Relaxed structures: I4/mmm SnF4(001) on P-6m2 InSe(0001)

5 cells of SnF4(001) on 6 of InSe(0001), with [100] along [11-20]; the film is strained by +2.9% and −0.9% in the plane and +0.1% along its normal. The learned potential PET-MAD placed the film on the substrate, for up to three pairs of terminations. DFT then relaxed up to 6 Å on each side of the interface, with the rest of the substrate held and the rest of the film rigid, and the same atoms of each slab alone.

The interface (100 F, 48 In, 48 Se and 25 Sn atoms), relaxed in r2SCAN+rVV10:
221
Lattice="4.026 0 0 0 20.9196 0 0 0 67.2" pbc="T T F"
Se 0.005 0.007 7.368
Se 2.018 3.493 7.368
Se 0.005 6.98 7.368
Se 2.018 10.467 7.368
Se 0.005 13.953 7.368
Se 2.018 17.44 7.368
In 0.005 2.331 8.64
In 2.018 5.817 8.64
In 0.005 9.304 8.64
In 2.018 12.79 8.64
In 0.005 16.277 8.64
In 2.018 19.764 8.64
In 0 2.324 11.429
In 2.013 5.811 11.429
In 0 9.298 11.429
In 2.013 12.784 11.429
In 0 16.271 11.429
In 2.013 19.757 11.429
Se 0 0 12.697
Se 2.013 3.487 12.697
Se 0 6.973 12.697
Se 2.013 10.46 12.697
Se 0 13.946 12.697
Se 2.013 17.433 12.697
Se 2.013 1.162 15.819
Se 0 4.649 15.819
Se 2.013 8.135 15.819
Se 0 11.622 15.819
Se 2.013 15.109 15.819
Se 0 18.595 15.819
In 0 0 17.087
In 2.013 3.487 17.087
In 0 6.973 17.087
In 2.013 10.46 17.087
In 0 13.946 17.087
In 2.013 17.433 17.087
In 0 0 19.874
In 2.013 3.487 19.874
In 0 6.973 19.874
In 2.013 10.46 19.874
In 0 13.946 19.874
In 2.013 17.433 19.874
Se 2.013 1.162 21.142
Se 0 4.649 21.142
Se 2.013 8.135 21.142
Se 0 11.622 21.142
Se 2.013 15.109 21.142
Se 0 18.595 21.142
Se 0 0 24.264
Se 2.013 3.487 24.264
Se 0 6.973 24.264
Se 2.013 10.46 24.264
Se 0 13.946 24.264
Se 2.013 17.433 24.264
In 0 2.324 25.532
In 2.013 5.811 25.532
In 0 9.298 25.532
In 2.013 12.784 25.532
In 0 16.271 25.532
In 2.013 19.757 25.532
In 0 2.324 28.32
In 2.013 5.811 28.32
In 0 9.298 28.32
In 2.013 12.784 28.32
In 0 16.271 28.32
In 2.013 19.757 28.32
Se 0 0 29.587
Se 2.013 3.487 29.587
Se 0 6.973 29.587
Se 2.013 10.46 29.587
Se 0 13.946 29.587
Se 2.013 17.433 29.587
Se 2.013 1.162 32.709
Se 0 4.649 32.709
Se 2.013 8.135 32.709
Se 0 11.622 32.709
Se 2.013 15.109 32.709
Se 0 18.595 32.709
In 4.024 -0.002 33.959
In 2.015 3.489 33.961
In 4.025 6.975 33.973
In 2.014 10.463 33.989
In 4.025 13.947 33.988
In 2.015 17.433 33.977
In 4 -0.001 36.727
In 2.032 3.493 36.733
In 4.015 6.964 36.756
In 2.017 10.461 36.791
In 4.017 13.949 36.789
In 2.03 17.444 36.764
Se 1.983 1.163 37.959
Se 0.025 4.631 37.996
Se 1.998 8.114 38.018
Se 2.002 15.13 38.033
Se 0.02 18.616 38.008
Se 0.007 11.623 38.057
F 2.936 1.055 40.734
F 2.76 5.27 40.705
F 2.874 9.474 40.694
F 2.859 13.58 40.693
F 2.769 17.78 40.701
F 2.839 3.16 42.54
F 0.79 5.252 42.543
F 2.834 7.347 42.52
F 0.841 9.425 42.531
F 2.843 11.525 42.539
F 0.834 13.62 42.534
F 2.833 15.7 42.523
F 0.793 17.795 42.538
F 2.84 19.883 42.538
F 0.875 1.062 42.572
Sn 2.885 1.062 42.611
Sn 2.804 5.252 42.584
Sn 2.853 9.436 42.574
Sn 2.847 13.612 42.572
Sn 2.808 17.794 42.579
F 2.867 1.061 44.496
F 0.825 3.16 44.511
F 2.819 5.258 44.47
F 0.822 7.34 44.512
F 2.845 9.425 44.459
F 0.83 11.524 44.512
F 2.843 13.619 44.457
F 0.823 15.708 44.512
F 2.819 17.787 44.465
F 0.826 19.889 44.512
F 0.825 1.063 46.403
Sn 0.825 3.155 46.404
F 2.838 3.157 46.404
F 0.825 5.247 46.403
Sn 0.825 7.339 46.404
F 2.838 7.341 46.404
F 0.825 9.431 46.403
Sn 0.825 11.523 46.404
F 2.838 11.524 46.404
F 0.825 13.615 46.403
Sn 0.825 15.707 46.404
F 2.838 15.709 46.404
F 0.825 17.799 46.403
Sn 0.825 19.891 46.404
F 2.838 19.892 46.404
F 2.838 1.063 48.314
F 0.825 3.155 48.301
F 2.838 5.247 48.314
F 0.825 7.339 48.301
F 2.838 9.431 48.314
F 0.825 11.523 48.301
F 2.838 13.615 48.314
F 0.825 15.707 48.301
F 2.838 17.799 48.314
F 0.825 19.891 48.301
F 0.825 1.065 50.211
Sn 2.838 1.063 50.211
F 2.838 3.155 50.211
F 0.825 5.249 50.211
Sn 2.838 5.247 50.211
F 2.838 7.339 50.211
F 0.825 9.433 50.211
Sn 2.838 9.431 50.211
F 2.838 11.523 50.211
F 0.825 13.617 50.211
Sn 2.838 13.615 50.211
F 2.838 15.707 50.211
F 0.825 17.8 50.211
Sn 2.838 17.799 50.211
F 2.838 19.891 50.211
F 2.838 1.063 52.109
F 0.825 3.155 52.121
F 2.838 5.247 52.109
F 0.825 7.339 52.121
F 2.838 9.431 52.109
F 0.825 11.523 52.121
F 2.838 13.615 52.109
F 0.825 15.707 52.121
F 2.838 17.799 52.109
F 0.825 19.891 52.121
F 0.825 1.063 54.019
Sn 0.825 3.155 54.019
F 2.838 3.157 54.019
F 0.825 5.247 54.019
Sn 0.825 7.339 54.019
F 2.838 7.341 54.019
F 0.825 9.431 54.019
Sn 0.825 11.523 54.019
F 2.838 11.524 54.019
F 0.825 13.615 54.019
Sn 0.825 15.707 54.019
F 2.838 15.709 54.019
F 0.825 17.799 54.019
Sn 0.825 19.891 54.019
F 2.838 19.892 54.019
F 0.817 3.154 55.908
F 0.817 7.338 55.908
F 0.817 11.521 55.908
F 0.817 15.705 55.908
F 0.817 19.889 55.908
F 2.836 1.065 56.051
F 2.836 5.249 56.051
F 2.836 9.433 56.051
F 2.836 13.617 56.051
F 2.836 17.801 56.051
F 0.825 1.062 57.944
Sn 2.837 1.057 57.94
F 0.825 5.246 57.944
Sn 2.837 5.241 57.94
F 0.825 9.43 57.944
Sn 2.837 9.425 57.94
F 0.825 13.614 57.944
Sn 2.837 13.609 57.94
F 0.825 17.797 57.944
Sn 2.837 17.793 57.94
F 2.838 3.153 57.962
F 2.838 7.337 57.962
F 2.838 11.521 57.962
F 2.838 15.704 57.962
F 2.838 19.888 57.962
F 2.831 1.059 59.816
F 2.831 5.243 59.816
F 2.831 9.427 59.816
F 2.831 13.611 59.816
F 2.831 17.795 59.816

The strained slab of I4/mmm SnF4(001) alone (100 F and 25 Sn atoms), relaxed in r2SCAN+rVV10:
125
Lattice="4.026 0 0 0 20.9196 0 0 0 33.6" pbc="T T F"
F 2.832 1.064 7.245
F 2.833 5.248 7.241
F 2.834 9.433 7.242
F 2.831 13.617 7.242
F 2.833 17.801 7.24
F 0.82 1.065 9.103
Sn 2.833 1.065 9.114
F 2.835 3.157 9.086
F 0.82 5.249 9.102
Sn 2.833 5.249 9.111
F 2.836 7.341 9.087
F 0.821 9.433 9.102
Sn 2.834 9.433 9.112
F 2.834 11.525 9.086
F 0.819 13.618 9.102
Sn 2.832 13.617 9.112
F 2.835 15.709 9.088
F 0.821 17.801 9.101
Sn 2.834 17.801 9.11
F 2.835 19.893 9.086
F 2.833 1.067 11.001
F 2.834 5.252 10.997
F 2.834 9.435 10.999
F 2.832 13.62 10.999
F 2.834 17.802 10.997
F 0.823 3.161 11.104
F 0.821 7.344 11.104
F 0.822 11.527 11.104
F 0.822 15.713 11.104
F 0.822 19.896 11.104
F 0.824 1.068 12.991
Sn 0.824 3.16 12.992
F 2.837 3.161 12.992
F 0.824 5.252 12.991
Sn 0.824 7.344 12.992
F 2.837 7.345 12.992
F 0.824 9.436 12.991
Sn 0.824 11.528 12.992
F 2.837 11.529 12.992
F 0.824 13.62 12.991
Sn 0.824 15.711 12.992
F 2.837 15.713 12.992
F 0.824 17.804 12.991
Sn 0.824 19.895 12.992
F 2.837 19.897 12.992
F 2.837 1.068 14.902
F 0.825 3.16 14.889
F 2.837 5.252 14.902
F 0.825 7.344 14.889
F 2.837 9.436 14.902
F 0.825 11.528 14.889
F 2.837 13.62 14.902
F 0.825 15.712 14.889
F 2.837 17.804 14.902
F 0.825 19.896 14.889
F 0.824 1.069 16.799
Sn 2.837 1.068 16.799
F 2.837 3.16 16.799
F 0.824 5.253 16.799
Sn 2.837 5.252 16.799
F 2.837 7.344 16.799
F 0.824 9.437 16.799
Sn 2.837 9.436 16.799
F 2.837 11.528 16.799
F 0.824 13.621 16.799
Sn 2.837 13.619 16.799
F 2.837 15.712 16.799
F 0.824 17.805 16.799
Sn 2.837 17.803 16.799
F 2.837 19.896 16.799
F 2.837 1.068 18.697
F 0.824 3.16 18.709
F 2.837 5.252 18.697
F 0.824 7.344 18.709
F 2.837 9.436 18.697
F 0.824 11.528 18.709
F 2.837 13.62 18.697
F 0.824 15.712 18.709
F 2.837 17.804 18.697
F 0.824 19.896 18.709
F 0.824 1.068 20.607
Sn 0.824 3.16 20.607
F 2.837 3.161 20.607
F 0.824 5.252 20.607
Sn 0.824 7.344 20.607
F 2.837 7.345 20.607
F 0.824 9.436 20.607
Sn 0.824 11.528 20.607
F 2.837 11.529 20.607
F 0.824 13.62 20.607
Sn 0.824 15.711 20.607
F 2.837 15.713 20.607
F 0.824 17.804 20.607
Sn 0.824 19.895 20.607
F 2.837 19.897 20.607
F 0.817 3.158 22.496
F 0.817 7.342 22.496
F 0.817 11.526 22.496
F 0.817 15.71 22.496
F 0.817 19.894 22.496
F 2.836 1.07 22.64
F 2.836 5.254 22.64
F 2.836 9.438 22.64
F 2.836 13.622 22.64
F 2.836 17.806 22.64
F 0.824 1.066 24.532
Sn 2.837 1.062 24.528
F 2.837 3.157 24.55
Sn 2.837 5.246 24.528
F 0.824 5.25 24.532
F 2.837 7.341 24.55
F 0.824 9.434 24.532
Sn 2.837 9.43 24.528
F 2.837 11.525 24.55
F 0.824 13.618 24.532
Sn 2.837 13.614 24.528
F 2.837 15.709 24.55
F 0.824 17.802 24.532
Sn 2.837 17.798 24.528
F 2.837 19.893 24.55
F 2.83 1.064 26.404
F 2.83 5.248 26.404
F 2.83 9.432 26.404
F 2.83 13.616 26.404
F 2.83 17.8 26.404
